Relaxed structures from a DFT study of cyclo[CH2CH2CH2CHCH] adsorbed on Si-terminated Mo5Si3(110)

They can include metastable forms and reference structures, such as a clean host or a free molecule. Learned potentials proposed many of the starting structures, and made any amorphous part.

A slab (C5H8Mo30Si24), relaxed in rev-vdW-DF2 with the first 21 atoms held:
67
Lattice="10.0396 0 0 -0.743 10.012 0 0 0 25" pbc="T T F"
Si 9.141 0.834 6
Si 7.344 2.503 6
Si 5.547 4.172 6
Si 3.75 5.84 6
Si 1.953 7.509 6
Si 0.156 9.178 6
Mo 6.842 0.161 7.01
Mo 1.4 1.508 7.01
Mo 3.248 3.498 7.01
Mo 7.846 4.845 7.01
Mo -0.346 6.835 7.01
Mo 4.251 8.183 7.01
Si 4.121 0.834 7.129
Si 0.527 4.172 7.129
Si 6.973 7.509 7.129
Mo 8.93 2.409 8.058
Mo 5.758 2.597 8.058
Mo 5.335 5.746 8.058
Mo 2.164 5.935 8.058
Mo 1.741 9.083 8.058
Mo 8.61 9.272 8.058
Mo 4.997 0.013 9.437
Si 0.757 0.852 9.378
Si 7.459 0.866 9.384
Mo 3.237 1.647 9.437
Mo 1.416 3.363 9.428
Si 7.193 4.142 9.378
Si 3.906 4.165 9.384
Mo -0.361 4.986 9.421
Mo 7.85 6.683 9.421
Si 0.278 7.508 9.37
Si 3.645 7.492 9.378
Mo 6.1 8.335 9.428
Mo 2.142 5.922 10.72
Mo 1.756 9.1 10.729
Mo 8.599 9.249 10.72
Mo 8.96 2.425 10.771
Mo 5.731 2.568 10.835
Mo 5.349 5.778 10.772
Mo 6.837 0.084 11.705
Mo 1.418 1.51 11.73
Mo 3.172 3.487 11.705
Mo 7.884 4.888 11.671
Mo -0.346 6.836 11.716
Mo 4.252 8.201 11.73
Si 0.511 4.182 11.841
Si 6.983 7.495 11.84
Si 4.124 0.837 11.859
Si 9.129 0.763 12.751
Si 7.375 2.451 12.802
Si 5.492 4.196 12.803
Si 3.68 5.823 12.752
Si 1.946 7.513 12.755
Si 0.16 9.171 12.755
H 8.252 5.335 14.25
C 7.044 2.828 14.662
C 5.887 3.882 14.663
H 9.212 3.2 15.008
H 6.04 6.07 15.044
H 6.738 1.88 15.131
H 4.968 3.485 15.12
C 7.953 4.994 15.268
C 8.226 3.495 15.403
C 6.436 5.112 15.419
H 8.521 5.614 15.978
H 8.202 3.204 16.467
H 6.16 5.042 16.485

A slab (C5H8Mo30Si24), relaxed in rev-vdW-DF2 with the first 21 atoms held:
67
Lattice="10.0396 0 0 -0.743 10.012 0 0 0 25" pbc="T T F"
Si 9.141 0.834 6
Si 7.344 2.503 6
Si 5.547 4.172 6
Si 3.75 5.84 6
Si 1.953 7.509 6
Si 0.156 9.178 6
Mo 6.842 0.161 7.01
Mo 1.4 1.508 7.01
Mo 3.248 3.498 7.01
Mo 7.846 4.845 7.01
Mo -0.346 6.835 7.01
Mo 4.251 8.183 7.01
Si 4.121 0.834 7.129
Si 0.527 4.172 7.129
Si 6.973 7.509 7.129
Mo 8.93 2.409 8.058
Mo 5.758 2.597 8.058
Mo 5.335 5.746 8.058
Mo 2.164 5.935 8.058
Mo 1.741 9.083 8.058
Mo 8.61 9.272 8.058
Mo 4.992 0.009 9.429
Si 0.776 0.836 9.374
Si 7.449 0.85 9.379
Mo 3.244 1.66 9.421
Mo 1.415 3.357 9.421
Si 3.902 4.203 9.37
Si 7.186 4.18 9.386
Mo -0.361 4.979 9.429
Mo 7.855 6.696 9.435
Si 0.296 7.492 9.379
Si 3.636 7.477 9.386
Mo 6.096 8.33 9.435
Mo 8.954 2.423 10.72
Mo 1.753 9.109 10.72
Mo 8.596 9.258 10.73
Mo 5.74 2.564 10.769
Mo 5.355 5.769 10.841
Mo 2.131 5.914 10.768
Mo 3.207 3.453 11.647
Mo 6.836 0.138 11.731
Mo 1.403 1.511 11.73
Mo 7.918 4.856 11.71
Mo -0.368 6.829 11.732
Mo 4.256 8.255 11.711
Si 0.546 4.16 11.85
Si 6.97 7.505 11.847
Si 4.108 0.852 11.85
Si 7.408 2.517 12.745
Si 1.961 7.575 12.743
Si 9.144 0.831 12.755
Si 5.598 4.138 12.809
Si 3.707 5.889 12.809
Si 0.151 9.181 12.755
H 6.28 6.992 14.6
C 5.138 4.389 14.663
C 3.953 5.413 14.662
H 3.01 4.949 14.994
H 4.827 3.405 15.051
H 7.264 4.811 15.164
H 3.978 7.543 15.288
C 6.249 5.029 15.533
C 5.924 6.526 15.537
C 4.394 6.568 15.587
H 6.398 7.066 16.369
H 6.181 4.627 16.559
H 4.046 6.362 16.615

A slab (C5H8Mo30Si24), relaxed in rev-vdW-DF2 with the first 21 atoms held:
67
Lattice="10.0396 0 0 -0.743 10.012 0 0 0 25" pbc="T T F"
Si 9.141 0.834 6
Si 7.344 2.503 6
Si 5.547 4.172 6
Si 3.75 5.84 6
Si 1.953 7.509 6
Si 0.156 9.178 6
Mo 6.842 0.161 7.01
Mo 1.4 1.508 7.01
Mo 3.248 3.498 7.01
Mo 7.846 4.845 7.01
Mo -0.346 6.835 7.01
Mo 4.251 8.183 7.01
Si 4.121 0.834 7.129
Si 0.527 4.172 7.129
Si 6.973 7.509 7.129
Mo 8.93 2.409 8.058
Mo 5.758 2.597 8.058
Mo 5.335 5.746 8.058
Mo 2.164 5.935 8.058
Mo 1.741 9.083 8.058
Mo 8.61 9.272 8.058
Mo 4.998 0.014 9.435
Si 0.758 0.852 9.379
Si 7.457 0.867 9.386
Mo 3.238 1.648 9.436
Mo 1.415 3.364 9.429
Si 7.191 4.141 9.37
Si 3.907 4.164 9.386
Mo -0.361 4.986 9.421
Mo 7.85 6.684 9.421
Si 0.278 7.507 9.374
Si 3.644 7.494 9.379
Mo 6.102 8.335 9.429
Mo 2.14 5.921 10.72
Mo 1.754 9.098 10.73
Mo 8.597 9.247 10.72
Mo 8.962 2.43 10.768
Mo 5.738 2.576 10.842
Mo 5.354 5.781 10.768
Mo 7.888 4.891 11.646
Mo 6.837 0.088 11.711
Mo 1.423 1.516 11.731
Mo 3.177 3.488 11.711
Mo -0.348 6.833 11.73
Mo 4.257 8.206 11.732
Si 4.125 0.838 11.848
Si 6.986 7.492 11.85
Si 0.509 4.184 11.85
Si 9.133 0.769 12.744
Si 3.685 5.828 12.744
Si 7.384 2.454 12.808
Si 5.496 4.21 12.808
Si 1.95 7.514 12.755
Si 0.16 9.175 12.755
H 4.661 1.512 14.614
C 7.12 2.914 14.661
C 5.988 3.998 14.66
H 8.077 3.323 15.025
H 6.359 4.979 15.001
H 6.93 0.77 15.215
H 3.865 3.752 15.265
C 5.079 1.927 15.549
C 6.602 1.764 15.557
C 4.875 3.445 15.579
H 4.586 1.41 16.385
H 6.988 1.902 16.582
H 5.03 3.824 16.604

A slab (C5H8Mo30Si24), relaxed in rev-vdW-DF2 with the first 21 atoms held:
67
Lattice="10.0396 0 0 -0.743 10.012 0 0 0 25" pbc="T T F"
Si 9.141 0.834 6
Si 7.344 2.503 6
Si 5.547 4.172 6
Si 3.75 5.84 6
Si 1.953 7.509 6
Si 0.156 9.178 6
Mo 6.842 0.161 7.01
Mo 1.4 1.508 7.01
Mo 3.248 3.498 7.01
Mo 7.846 4.845 7.01
Mo -0.346 6.835 7.01
Mo 4.251 8.183 7.01
Si 4.121 0.834 7.129
Si 0.527 4.172 7.129
Si 6.973 7.509 7.129
Mo 8.93 2.409 8.058
Mo 5.758 2.597 8.058
Mo 5.335 5.746 8.058
Mo 2.164 5.935 8.058
Mo 1.741 9.083 8.058
Mo 8.61 9.272 8.058
Mo 4.992 0.008 9.429
Si 0.776 0.836 9.374
Si 7.449 0.849 9.379
Mo 3.244 1.659 9.421
Mo 1.415 3.357 9.42
Si 3.903 4.203 9.371
Si 7.186 4.179 9.385
Mo -0.362 4.979 9.429
Mo 7.856 6.696 9.436
Si 0.296 7.491 9.379
Si 3.636 7.476 9.385
Mo 6.096 8.329 9.436
Mo 8.954 2.422 10.72
Mo 1.753 9.109 10.72
Mo 8.596 9.257 10.729
Mo 5.74 2.561 10.768
Mo 5.357 5.769 10.845
Mo 2.129 5.914 10.767
Mo 3.206 3.452 11.65
Mo 6.838 0.139 11.732
Mo 1.402 1.51 11.73
Mo 7.921 4.856 11.707
Mo -0.367 6.829 11.731
Mo 4.257 8.258 11.707
Si 4.107 0.852 11.85
Si 0.546 4.159 11.85
Si 6.968 7.504 11.853
Si 7.412 2.518 12.745
Si 1.963 7.577 12.745
Si 9.144 0.83 12.755
Si 5.594 4.127 12.802
Si 3.701 5.883 12.803
Si 0.151 9.18 12.755
C 5.197 4.442 14.651
C 4.04 5.503 14.652
H 7.032 5.632 14.829
H 5.048 7.443 14.848
H 4.854 3.496 15.102
H 3.124 5.075 15.091
C 6.337 5.072 15.482
C 4.562 6.688 15.495
H 6.933 4.311 16.007
H 3.751 7.201 16.031
C 5.616 6.055 16.412
H 6.295 6.798 16.858
H 5.124 5.508 17.234

A slab (C5H8Mo30Si24), relaxed in rev-vdW-DF2 with the first 21 atoms held:
67
Lattice="10.0396 0 0 -0.743 10.012 0 0 0 25" pbc="T T F"
Si 9.141 0.834 6
Si 7.344 2.503 6
Si 5.547 4.172 6
Si 3.75 5.84 6
Si 1.953 7.509 6
Si 0.156 9.178 6
Mo 6.842 0.161 7.01
Mo 1.4 1.508 7.01
Mo 3.248 3.498 7.01
Mo 7.846 4.845 7.01
Mo -0.346 6.835 7.01
Mo 4.251 8.183 7.01
Si 4.121 0.834 7.129
Si 0.527 4.172 7.129
Si 6.973 7.509 7.129
Mo 8.93 2.409 8.058
Mo 5.758 2.597 8.058
Mo 5.335 5.746 8.058
Mo 2.164 5.935 8.058
Mo 1.741 9.083 8.058
Mo 8.61 9.272 8.058
Mo 5.004 0.016 9.426
Si 0.77 0.843 9.379
Si 7.47 0.843 9.38
Mo 3.24 1.654 9.43
Mo 1.416 3.353 9.403
Si 3.872 4.172 9.38
Si 7.224 4.176 9.391
Si 0.266 7.497 9.412
Si 3.625 7.503 9.379
Mo 6.086 8.334 9.403
Mo -0.363 4.993 9.453
Mo 7.862 6.684 9.45
Mo 5.754 2.587 10.723
Mo 5.362 5.742 10.726
Mo 1.748 9.087 10.71
Mo 8.611 9.257 10.732
Mo 8.927 2.448 10.755
Mo 2.121 5.951 10.752
Mo 6.833 0.148 11.722
Mo 1.415 1.532 11.727
Mo 3.237 3.49 11.73
Mo 4.274 8.197 11.723
Si 4.124 0.834 11.839
Si 0.595 4.127 11.757
Si 6.922 7.558 11.755
Mo 7.839 4.868 11.876
Mo -0.366 6.837 11.989
Si 9.142 0.828 12.748
Si 3.768 5.844 12.732
Si 0.187 9.226 12.737
Si 7.324 2.469 12.788
Si 5.514 4.132 12.775
Si 2.014 7.547 12.775
H 7.69 5.414 13.755
C 8.802 5.726 13.843
H 8.073 7.78 14.196
C 8.928 7.098 14.251
H 0.064 3.989 14.35
C 9.601 4.854 14.813
H 1.461 5.896 14.884
C 0.538 5.83 15.484
C -0.202 7.178 15.466
H 0.473 8.047 15.473
H 8.884 4.447 15.552
H 9.184 7.27 16.354
H 0.829 5.514 16.496
